Relaxed surfaces of AcFeO3 (Pm-3m)

Miller indices refer to the conventional cell with roughly a = 4.0 Å. A slab's termination, or an adsorbate's site, needn't be the most stable one. Unless it was free, the lattice is the bulk crystal's, which may come from another functional.

A (110) slab (8 Ac, 8 Fe and 24 O atoms), relaxed in r2SCAN+U with the first 16 atoms held:
40
Lattice="5.6294 0 0 0 7.9611 0 0 0 27.0587" pbc="T T F"
Fe 2.815 0 12.122
Ac 0 1.99 12.122
O 2.815 1.99 12.122
Fe 2.815 3.981 12.122
Ac 0 5.971 12.122
O 2.815 5.971 12.122
O 1.407 0 13.529
O 4.222 0 13.529
O 1.407 3.981 13.529
O 4.222 3.981 13.529
Fe 0 0 14.937
O 0 1.99 14.937
Ac 2.815 1.99 14.937
Fe 0 3.981 14.937
O 0 5.971 14.937
Ac 2.815 5.971 14.937
O 1.825 0 8.289
O 3.804 3.981 8.289
Fe 0.227 0 9.317
O 0 1.99 9.323
Ac 2.815 1.99 9.321
Fe 5.402 3.981 9.317
O 0 5.971 9.323
Ac 2.815 5.971 9.321
O 4.089 0 10.492
O 1.541 3.981 10.492
O 1.225 0 10.942
O 4.404 3.981 10.942
O 4.04 0 16.117
O 1.589 3.981 16.117
O 1.274 0 16.567
O 4.355 3.981 16.567
Fe 3.042 0 17.742
Ac 0 1.99 17.738
O 2.815 1.99 17.735
Fe 2.587 3.981 17.742
Ac 0 5.971 17.738
O 2.815 5.971 17.735
O 4.64 0 18.769
O 0.989 3.981 18.769

A (110) slab (8 Ac, 8 Fe and 24 O atoms, net moment 0.1 μB), relaxed in r2SCAN+U with the first 20 atoms held:
40
Lattice="5.6294 0 0 0 7.9611 0 0 0 25.6514" pbc="T T F"
O 1.407 0 10.715
O 4.222 0 10.715
O 1.407 3.981 10.715
O 4.222 3.981 10.715
Fe 0 0 12.122
O 0 1.99 12.122
Ac 2.815 1.99 12.122
Fe 0 3.981 12.122
O 0 5.971 12.122
Ac 2.815 5.971 12.122
O 1.407 0 13.529
O 4.222 0 13.529
O 1.407 3.981 13.529
O 4.222 3.981 13.529
Fe 2.815 0 14.937
Ac 0 1.99 14.937
O 2.815 1.99 14.937
Fe 2.815 3.981 14.937
Ac 0 5.971 14.937
O 2.815 5.971 14.937
O 1.452 0 8.192
O 4.177 0 8.192
O 1.426 3.981 8.163
O 4.204 3.981 8.163
Ac 0 1.996 9.076
Ac 0 5.965 9.076
Fe 2.815 3.981 9.242
Fe 2.815 0 9.27
O 2.815 1.871 9.591
O 2.815 6.09 9.591
O 1.461 0 16.48
O 4.168 0 16.48
O 1.473 3.981 16.492
O 4.157 3.981 16.492
Ac 2.815 1.947 17.498
Ac 2.815 6.015 17.498
Fe 0 3.981 17.918
Fe 0 0 18.02
O 0 2.007 18.021
O 0 5.954 18.021

A (211) slab (14 Ac, 14 Fe and 42 O atoms), relaxed in r2SCAN+U with the first 26 atoms held:
70
Lattice="5.6294 0 0 0 13.7891 0 0 0 27.1754" pbc="T T F"
Ac 0 1.149 11.963
O 2.815 1.149 11.963
Fe 0 4.596 11.963
Ac 0 8.044 11.963
O 2.815 8.044 11.963
Fe 0 11.491 11.963
O 1.407 5.745 12.775
O 4.222 5.745 12.775
O 1.407 12.64 12.775
O 4.222 12.64 12.775
Fe 2.815 0 13.588
O 0 3.447 13.588
Ac 2.815 3.447 13.588
Fe 2.815 6.895 13.588
O 0 10.342 13.588
Ac 2.815 10.342 13.588
O 1.407 1.149 14.4
O 4.222 1.149 14.4
O 1.407 8.044 14.4
O 4.222 8.044 14.4
Fe 0 2.298 15.213
Ac 0 5.745 15.213
O 2.815 5.745 15.213
Fe 0 9.193 15.213
Ac 0 12.64 15.213
O 2.815 12.64 15.213
O 5.469 5.592 7.639
O 0.161 12.487 7.639
Fe 0.011 0.048 8.798
Ac 0.084 3.57 8.774
Fe 5.619 6.943 8.798
Ac 5.545 10.465 8.774
O 2.561 3.796 8.904
O 3.068 10.69 8.904
O 4.326 1.253 9.443
O 1.304 8.147 9.443
O 1.467 1.004 9.521
O 4.162 7.898 9.521
Fe 2.808 2.337 10.191
Fe 2.822 9.231 10.191
O 0.137 5.723 10.318
O 5.492 12.618 10.318
Ac 2.831 5.759 10.414
Ac 2.799 12.653 10.414
O 4.171 3.518 11.128
O 1.458 10.413 11.128
O 1.31 3.318 11.212
O 4.32 10.213 11.212
O 4.171 3.376 16.048
O 1.31 3.576 15.964
O 1.458 10.271 16.048
O 4.32 10.471 15.964
Ac 2.831 1.136 16.761
Ac 2.799 8.03 16.761
O 0.137 1.171 16.858
O 5.492 8.066 16.858
Fe 2.808 4.558 16.985
Fe 2.822 11.453 16.985
O 4.326 5.642 17.733
O 1.467 5.891 17.654
O 1.304 12.537 17.733
O 4.162 12.785 17.654
O 2.562 3.099 18.271
O 3.068 9.993 18.271
Ac 0.084 3.324 18.402
Fe 0.011 6.846 18.377
Ac 5.545 10.219 18.402
Fe 5.619 13.741 18.377
O 5.469 1.303 19.536
O 0.161 8.197 19.536

A (210) slab (12 Ac, 12 Fe and 36 O atoms), relaxed in r2SCAN+U with the first 24 atoms held:
60
Lattice="7.9611 0 0 -3.9806 8.9008 0 0 0 26.481" pbc="T T F"
O 0 0 11.46
O 3.981 0 11.46
Ac -1.99 4.45 11.46
Ac 1.99 4.45 11.46
Fe 0 1.78 12.35
O 1.99 1.78 12.35
Fe 3.981 1.78 12.35
O 5.971 1.78 12.35
O 0 6.231 12.35
O 3.981 6.231 12.35
O 0 3.56 13.24
O 3.981 3.56 13.24
Ac -1.99 8.011 13.24
Ac 1.99 8.011 13.24
O 0 0.89 14.131
O 3.981 0.89 14.131
O -1.99 5.34 14.131
Fe 0 5.34 14.131
O 1.99 5.34 14.131
Fe 3.981 5.34 14.131
Ac 1.99 2.67 15.021
Ac 5.971 2.67 15.021
O 0 7.121 15.021
O 3.981 7.121 15.021
O -1.04 4.202 7.475
Ac -1.826 6.34 8.056
O 4.385 1.876 8.242
Fe 0.114 3.711 8.765
O -0.238 8.002 8.834
O 4.265 8.248 8.809
O 1.964 3.396 8.923
Fe 3.855 3.475 8.866
O 4.425 5.232 9.415
Ac 5.968 0.619 9.537
Ac 2.091 0.818 9.725
O -0.145 5.256 9.835
O -0.325 2.511 10.222
Fe 4.013 7.155 10.473
Fe 0.048 7.089 10.556
O 2.041 7.066 10.6
O 3.977 2.88 10.701
O -1.989 7.089 10.691
O 5.97 0.031 15.79
O 0.004 4.241 15.78
Fe 3.933 0.031 15.925
O 1.94 0.055 15.881
Fe 3.949 8.867 16.008
O 4.305 4.61 16.259
O 4.126 1.865 16.646
Ac 1.889 6.303 16.756
Ac -1.988 6.502 16.944
O -0.444 1.888 17.066
Fe 0.126 3.646 17.615
O 2.017 3.725 17.558
O 0.238 8.019 17.647
Fe 3.867 3.41 17.716
O 3.696 7.774 17.672
O -0.404 5.245 18.239
Ac 5.806 0.78 18.425
O 5.021 2.919 19.006

A (221) slab (16 Ac, 16 Fe and 48 O atoms), relaxed in r2SCAN+U with the first 26 atoms held:
80
Lattice="5.6294 0 0 0 16.8881 0 0 0 26.4148" pbc="T T F"
O 1.407 3.284 11.881
O 4.222 3.284 11.881
Fe 0 7.506 11.881
O 1.407 11.728 11.881
O 4.222 11.728 11.881
Fe 2.815 15.95 11.881
Ac 0 0.938 12.544
O 2.815 0.938 12.544
O 0 9.382 12.544
Ac 2.815 9.382 12.544
Fe 2.815 2.815 13.207
O 1.407 7.037 13.207
O 4.222 7.037 13.207
Fe 0 11.259 13.207
O 1.407 15.481 13.207
O 4.222 15.481 13.207
Ac 0 4.691 13.871
O 2.815 4.691 13.871
O 0 13.135 13.871
Ac 2.815 13.135 13.871
O 1.407 2.346 14.534
O 4.222 2.346 14.534
Fe 2.815 6.568 14.534
O 1.407 10.79 14.534
O 4.222 10.79 14.534
Fe 0 15.012 14.534
O 3.129 6.91 8.127
O 1.972 0.267 8.301
Fe 2.812 5.064 8.267
O 0.923 8.858 8.33
O 5.357 15.194 8.57
Ac 5.582 6.714 8.743
Ac 2.941 14.92 8.707
O 4.099 4.136 9.216
O 1.297 4.527 9.191
Fe 2.594 8.479 9.229
Fe 0.27 16.869 9.18
O 4.173 12.614 9.395
O 1.486 12.72 9.429
Ac 0.021 10.564 9.831
O 0.032 1.809 9.916
Ac 2.854 1.828 9.916
O 2.775 10.197 10.037
Fe 5.607 3.705 10.424
O 4.365 8.058 10.383
O 4.039 16.545 10.43
Fe 2.826 12.173 10.535
O 1.59 7.665 10.652
O 1.226 16.293 10.738
O 5.474 5.616 11.231
Ac 0 14.097 11.177
O 2.894 14.085 11.253
Ac 2.827 5.536 11.365
Ac 0.012 8.538 15.05
O 2.66 8.457 15.183
O 0.079 16.876 15.162
Ac 2.815 16.864 15.238
O 4.04 14.668 15.677
O 4.405 6.408 15.763
Fe 0.011 1.9 15.88
O 1.55 6.016 16.032
Fe 2.792 10.368 15.99
O 1.225 14.417 15.985
O 5.59 3.876 16.378
Ac 0.039 12.246 16.499
O 2.847 12.264 16.5
Ac 2.835 3.51 16.584
O 4.301 1.353 16.986
O 1.358 1.46 17.02
Fe 5.408 5.594 17.185
O 4.112 9.546 17.224
O 1.284 9.937 17.199
Fe 3.085 14.092 17.234
Ac 2.767 7.359 17.671
Ac 0.126 16.041 17.708
O 2.542 15.767 17.845
O 3.738 5.216 18.084
Fe 5.626 9.01 18.148
O 4.787 13.807 18.114
O 0.314 7.164 18.288
